Relaxed surfaces of SrRbAuTe (P4/mmm)

Miller indices refer to the conventional cell with roughly a = 4.7 Å, c = 7.0 Å. A slab's termination, or an adsorbate's site, needn't be the most stable one. Unless it was free, the lattice is the bulk crystal's, which may come from another functional.

A (001) slab (2 Au, 2 Rb, 2 Sr and 2 Te atoms), relaxed in r2SCAN with the first 4 atoms held:
8
Lattice="4.7403 0 0 0 4.7403 0 0 0 26.394" pbc="T T F"
Sr 0 0 11.448
Te 2.37 2.37 11.448
Au 0 0 14.946
Rb 2.37 2.37 14.946
Rb 2.37 2.37 7.915
Au 0 0 8.233
Sr 0 0 18.268
Te 2.37 2.37 18.497

A (110) slab (5 Au, 5 Rb, 5 Sr and 5 Te atoms), relaxed in r2SCAN:
20
Lattice="6.7038 0 0 0 6.996 0 0 0 29.3076" pbc="T T F"
Rb 3.352 3.498 7.555
Au 0 3.498 7.794
Te 3.352 0 8.006
Sr 0 0 8.191
Au 3.352 3.498 11.131
Rb 0 3.498 11.231
Sr 3.352 0 11.309
Te 0 0 11.377
Sr 0 0 14.654
Te 3.352 0 14.654
Au 0 3.498 14.654
Rb 3.352 3.498 14.654
Te 0 0 17.93
Sr 3.352 0 17.998
Rb 0 3.498 18.077
Au 3.352 3.498 18.176
Sr 0 0 21.117
Te 3.352 0 21.301
Au 0 3.498 21.513
Rb 3.352 3.498 21.753

A (111) slab (10 Au, 10 Rb, 10 Sr and 10 Te atoms), relaxed in r2SCAN:
40
Lattice="6.7038 0 0 0 15.5151 0 0 0 31.0142" pbc="T T F"
Rb 3.352 3.484 7.57
Au 0 4.013 7.806
Te 0 13.912 9.479
Te 3.352 6.295 9.605
Sr 0 6.392 9.78
Sr 3.352 14.29 9.888
Rb 0 1.823 10.548
Rb 3.352 9.65 10.504
Au 3.352 1.751 10.689
Au 0 9.437 10.93
Te 3.352 12.547 12.544
Sr 0 12.572 12.462
Te 0 4.777 12.564
Sr 3.352 5.053 12.608
Au 0 0.311 13.771
Au 3.352 8.144 13.829
Rb 3.352 0.254 14.011
Rb 0 7.983 14.072
Sr 0 3.413 15.507
Te 3.352 3.413 15.507
Te 0 11.17 15.507
Sr 3.352 11.17 15.507
Rb 0 14.357 16.942
Rb 3.352 6.572 17.004
Au 0 6.514 17.244
Au 3.352 14.197 17.185
Sr 3.352 1.772 18.406
Te 0 2.048 18.45
Te 3.352 9.793 18.47
Sr 0 9.769 18.552
Au 0 12.904 20.085
Au 3.352 5.075 20.325
Rb 0 5.002 20.466
Rb 3.352 12.691 20.511
Sr 3.352 8.05 21.127
Sr 0 0.433 21.234
Te 3.352 0.53 21.409
Te 0 8.428 21.536
Au 0 2.812 23.208
Rb 3.352 3.341 23.444

A (111) slab (5 Au, 5 Rb, 5 Sr and 5 Te atoms), relaxed in r2SCAN with the first 8 atoms held:
20
Lattice="6.7038 0 0 3.3519 7.7575 0 0 0 29.5028" pbc="T T F"
Te 3.352 3.413 12.484
Sr 6.704 3.413 12.484
Rb 3.352 6.567 13.996
Au 6.704 6.567 13.996
Sr 3.352 1.964 15.507
Te 6.704 1.964 15.507
Au 3.352 5.119 17.019
Rb 6.704 5.119 17.019
Rb 6.704 1.889 7.64
Au 3.352 2.423 7.775
Te 6.704 4.825 9.517
Sr 3.352 4.857 9.647
Au 6.704 0.22 10.7
Rb 3.352 0.362 10.684
Sr 6.704 0.448 18.477
Te 3.352 0.61 18.478
Au 6.704 3.636 20.174
Rb 3.352 3.621 20.377
Sr 6.704 6.579 21.128
Te 3.352 6.99 21.487

A (113) slab (7 Au, 7 Rb, 7 Sr and 7 Te atoms), relaxed in r2SCAN with the first 12 atoms held:
28
Lattice="6.7038 0 0 3.3519 12.2499 0 0 0 30.2571" pbc="T T F"
Sr 3.352 10.742 12.736
Te 6.704 10.742 12.736
Au 3.352 3.242 13.693
Rb 6.704 3.242 13.693
Te 3.352 7.991 14.65
Sr 6.704 7.991 14.65
Rb 3.352 0.49 15.607
Au 6.704 0.49 15.607
Sr 3.352 5.239 16.564
Te 6.704 5.239 16.564
Rb 3.352 9.989 17.521
Au 6.704 9.989 17.521
Rb 3.352 11.77 7.873
Au 6.704 12.034 8.199
Rb 6.704 8.876 9.735
Au 3.352 9.064 10.001
Te 6.704 1.262 10.847
Sr 3.352 1.141 11.026
Rb 3.352 6.039 11.677
Au 6.704 6.303 12.007
Sr 6.704 2.365 18.183
Te 3.352 2.621 18.496
Au 3.352 7.195 19.492
Rb 6.704 6.902 19.75
Sr 6.704 11.966 20.135
Te 3.352 12.216 20.331
Sr 3.352 9.4 21.798
Te 6.704 9.443 22.165

A (112) slab (6 Au, 6 Rb, 6 Sr and 6 Te atoms), relaxed in r2SCAN with the first 12 atoms held:
24
Lattice="6.7038 0 0 0 9.6894 0 0 0 30.4209" pbc="T T F"
Sr 0 0.413 12.79
Te 3.352 0.413 12.79
Rb 0 5.258 12.79
Au 3.352 5.258 12.79
Au 0 2.939 15.21
Rb 3.352 2.939 15.21
Te 0 7.784 15.21
Sr 3.352 7.784 15.21
Rb 0 0.62 17.631
Au 3.352 0.62 17.631
Sr 0 5.464 17.631
Te 3.352 5.464 17.631
Rb 0 0.396 7.874
Au 3.352 0.756 8.101
Rb 3.352 7.638 10.219
Te 0 2.768 10.389
Au 0 7.92 10.531
Sr 3.352 2.657 10.57
Sr 3.352 2.905 19.803
Te 0 3.337 20.059
Au 0 7.954 20.122
Rb 3.352 7.624 20.492
Sr 0 0.817 21.991
Te 3.352 0.919 22.352
